Relaxed point defects in Ag5BiO4 (P21/c)

Each is one defect in a periodic cell, named by the atoms that it adds and removes. Nearby atoms may have rearranged, and its site needn't be the most stable one. Unless it was free, the lattice is the bulk crystal's, which may come from another functional.

Bi in place of one Ag atom (Ag39Bi9O32, charge +1, atomic moments summing to 0.7 μB), loosely relaxed in r2SCAN:
80
Lattice="5.9024 -8.885 -0.0007 5.9024 8.885 -0.0007 0.3247 0 12.5687" pbc="T T T"
Ag 2.981 4.423 0.011
Ag 5.901 8.869 0.029
Ag 5.884 -0.004 0.06
O 3.07 -1.191 0.691
O 9.009 -1.24 0.755
Ag 4.551 -2.403 1.517
Ag 7.47 -2.442 1.533
Bi 8.649 1.036 1.55
O 10.818 1.188 1.517
O 4.904 1.252 1.519
Bi 2.747 1.076 1.55
O 2.412 3.227 1.635
O 8.289 3.194 1.6
Ag 4.587 6.471 1.613
Ag 7.485 6.495 1.567
Ag 5.74 -5.705 1.807
Ag 5.772 3.221 1.891
O 5.985 -3.638 2.404
O 6.052 5.29 2.52
Ag 5.733 -0.069 3.039
Ag 3.234 -4.529 3.143
Ag 11.672 -0.066 3.105
Ag 3.256 4.364 3.205
O 3.004 0.849 3.843
O 8.934 0.816 3.812
Ag 3.254 -1.228 4.39
Ag 9.173 -1.25 4.401
O 6.575 -1.294 4.524
Ag 7.469 2.066 4.637
Bi 6.243 -3.434 4.662
O 4.086 -3.223 4.658
Ag 4.475 2.023 4.724
Ag 10.366 2.034 4.721
O 6.584 7.667 4.699
Ag 1.556 2.02 4.786
Bi 6.24 5.506 4.777
O 4.076 5.645 4.778
O 5.968 3.209 5.523
O 5.939 -5.686 5.596
Ag 3.094 -4.249 6.23
Ag 6.307 -0.073 6.194
Ag 8.996 -4.432 6.274
Ag 6.059 8.867 6.328
O 6.048 -3.226 6.985
O 6.082 5.563 7.151
Ag 4.588 -1.914 7.724
O 8.002 -5.587 7.8
Bi 5.847 -5.419 7.844
Bi 5.879 3.341 7.808
O 8.041 3.532 7.758
O 5.497 -7.661 7.942
Ag 7.543 -2.14 7.907
Ag 10.471 -2.109 7.896
Ag 1.674 -2.035 7.911
O 6.57 1.154 7.904
Bi 8.905 1.232 7.884
Ag 2.706 1.266 8.081
O 3.158 -0.703 8.648
O 8.979 -0.856 8.706
Ag 8.877 -4.378 9.403
Ag 8.869 4.62 9.41
Ag 0.371 0.067 9.547
Ag 6.228 -0.045 9.678
O 6.131 -5.303 10.146
O 6.157 3.614 10.075
Ag 6.345 5.692 10.716
Ag 6.398 -3.298 10.865
Ag 4.666 -6.501 11.035
Ag 7.589 -6.506 11.015
O 3.824 -3.186 10.981
O 9.762 -3.249 10.957
Bi 3.445 -1.026 11.015
Ag 4.698 2.417 10.985
Ag 7.588 2.389 10.987
O 1.285 -1.199 11.068
Bi 9.34 -1.094 11.097
O 7.192 -1.324 11.226
O 3.206 1.222 11.823
O 9.056 1.182 11.834
Ag 9.162 4.438 12.564
